Relaxed structures: Ca2AgO6At

In Ca2AgO6At, one At atom in 4 was replaced by Cl, Se or Te. All runs used one cell of 40 atoms, in which the atoms and the lattice relaxed.

Ca2AgO6At (R3), relaxed in r2SCAN:
{"group": "R3", "cell": {"a": 5.783, "c": 14.853}, "sites": [["Ag", "3a", 0, 0, 0.9995], ["At", "3a", 0, 0, 0.4889], ["Ca", "3a", 0, 0, 0.2757], ["Ca", "3a", 0, 0, 0.7821], ["O", "9b", 0.0117, 0.3952, 0.2267], ["O", "9b", 0.069, 0.6847, 0.0692]]}

Cl substituting for At in Ca2AgO6At (R3), 1 in 4, relaxed in r2SCAN:
{"group": "R3", "cell": {"a": 11.44, "c": 14.513}, "sites": [["Ag", "3a", 0, 0, 0.9961], ["Ag", "9b", 0.0017, 0.4997, 0.0016], ["At", "9b", 0.1668, 0.8301, 0.822], ["Ca", "3a", 0, 0, 0.2847], ["Ca", "3a", 0, 0, 0.7751], ["Ca", "9b", 0.0138, 0.5053, 0.2684], ["Ca", "9b", 0.1718, 0.3474, 0.1135], ["Cl", "3a", 0, 0, 0.4914], ["O", "9b", 0.0013, 0.804, 0.229], ["O", "9b", 0.0078, 0.6417, 0.3981], ["O", "9b", 0.0222, 0.203, 0.7352], ["O", "9b", 0.0226, 0.1325, 0.4174], ["O", "9b", 0.0253, 0.8538, 0.8908], ["O", "9b", 0.0357, 0.3641, 0.8989], ["O", "9b", 0.1337, 0.1081, 0.5539], ["O", "9b", 0.1735, 0.4763, 0.7339]]}

Cl substituting for At in Ca2AgO6At (R3), 1 in 4, relaxed in PBEsol:
{"group": "R3", "cell": {"a": 11.355, "c": 14.425}, "sites": [["Ag", "3a", 0, 0, 0.9927], ["Ag", "9b", 0.1669, 0.8325, 0.3307], ["At", "9b", 0.1671, 0.8318, 0.8255], ["Ca", "3a", 0, 0, 0.2817], ["Ca", "3a", 0, 0, 0.773], ["Ca", "9b", 0.0136, 0.5044, 0.2698], ["Ca", "9b", 0.1725, 0.827, 0.1115], ["Cl", "3a", 0, 0, 0.4871], ["O", "9b", 0.0058, 0.3012, 0.2377], ["O", "9b", 0.01, 0.804, 0.2334], ["O", "9b", 0.0125, 0.201, 0.7348], ["O", "9b", 0.0175, 0.7025, 0.7306], ["O", "9b", 0.0178, 0.1306, 0.4136], ["O", "9b", 0.0205, 0.8594, 0.8952], ["O", "9b", 0.1329, 0.1118, 0.5504], ["O", "9b", 0.182, 0.0309, 0.067]]}

Se substituting for At in Ca2AgO6At (R3), 1 in 4, relaxed in r2SCAN:
{"group": "R3", "cell": {"a": 11.457, "c": 14.513}, "sites": [["Ag", "3a", 0, 0, 0.9952], ["Ag", "9b", 0.0015, 0.5009, 0.9999], ["At", "9b", 0.1678, 0.3358, 0.823], ["Ca", "3a", 0, 0, 0.2826], ["Ca", "3a", 0, 0, 0.7723], ["Ca", "9b", 0.0111, 0.5052, 0.2689], ["Ca", "9b", 0.1724, 0.8269, 0.1135], ["O", "9b", 0.0127, 0.6432, 0.4001], ["O", "9b", 0.0165, 0.1349, 0.4112], ["O", "9b", 0.0194, 0.2036, 0.7366], ["O", "9b", 0.0276, 0.858, 0.8922], ["O", "9b", 0.0342, 0.3641, 0.8986], ["O", "9b", 0.135, 0.6678, 0.8971], ["O", "9b", 0.143, 0.1206, 0.5553], ["O", "9b", 0.1774, 0.4792, 0.7356], ["Se", "3a", 0, 0, 0.4893]]}

Se substituting for At in Ca2AgO6At (R3), 1 in 4, relaxed in PBEsol:
{"group": "R3", "cell": {"a": 11.389, "c": 14.464}, "sites": [["Ag", "3a", 0, 0, 0.9942], ["Ag", "9b", 0.1667, 0.8329, 0.3315], ["At", "9b", 0.1668, 0.3348, 0.8258], ["Ca", "3a", 0, 0, 0.2793], ["Ca", "3a", 0, 0, 0.7728], ["Ca", "9b", 0.0095, 0.5042, 0.2711], ["Ca", "9b", 0.1694, 0.8262, 0.1128], ["O", "9b", 0.0046, 0.3024, 0.2351], ["O", "9b", 0.0057, 0.8004, 0.2339], ["O", "9b", 0.0112, 0.1331, 0.4065], ["O", "9b", 0.0143, 0.2018, 0.7354], ["O", "9b", 0.0188, 0.6477, 0.3992], ["O", "9b", 0.0259, 0.8635, 0.8962], ["O", "9b", 0.1427, 0.1251, 0.5515], ["O", "9b", 0.182, 0.4839, 0.7353], ["Se", "3a", 0, 0, 0.4857]]}

Te substituting for At in Ca2AgO6At (R3), 1 in 4, relaxed in r2SCAN:
{"group": "R3", "cell": {"a": 11.504, "c": 14.678}, "sites": [["Ag", "3a", 0, 0, 0.997], ["Ag", "9b", 0.0007, 0.5002, 0.9993], ["At", "9b", 0.167, 0.3344, 0.8231], ["Ca", "3a", 0, 0, 0.2786], ["Ca", "3a", 0, 0, 0.7769], ["Ca", "9b", 0.005, 0.503, 0.2723], ["Ca", "9b", 0.1688, 0.8298, 0.1142], ["O", "9b", 0.0112, 0.1383, 0.4053], ["O", "9b", 0.0132, 0.6433, 0.4018], ["O", "9b", 0.0214, 0.203, 0.7366], ["O", "9b", 0.0302, 0.8599, 0.8936], ["O", "9b", 0.0325, 0.3618, 0.8964], ["O", "9b", 0.1372, 0.6703, 0.8963], ["O", "9b", 0.153, 0.1314, 0.5566], ["O", "9b", 0.1783, 0.4779, 0.7361], ["Te", "3a", 0, 0, 0.4884]]}

Te substituting for At in Ca2AgO6At (R3), 1 in 4, relaxed in PBEsol:
{"group": "R3", "cell": {"a": 11.43, "c": 14.595}, "sites": [["Ag", "3a", 0, 0, 0.9956], ["Ag", "9b", 0.1669, 0.8329, 0.3309], ["At", "9b", 0.1658, 0.3337, 0.8258], ["Ca", "3a", 0, 0, 0.2758], ["Ca", "3a", 0, 0, 0.7763], ["Ca", "9b", 0.0038, 0.5018, 0.2739], ["Ca", "9b", 0.166, 0.8284, 0.113], ["O", "9b", 0.0032, 0.7997, 0.2333], ["O", "9b", 0.0041, 0.304, 0.2326], ["O", "9b", 0.0065, 0.1368, 0.4008], ["O", "9b", 0.0159, 0.2015, 0.7356], ["O", "9b", 0.019, 0.7051, 0.7341], ["O", "9b", 0.0288, 0.8655, 0.8973], ["O", "9b", 0.1532, 0.1355, 0.554], ["O", "9b", 0.1832, 0.4832, 0.7361], ["Te", "3a", 0, 0, 0.4856]]}
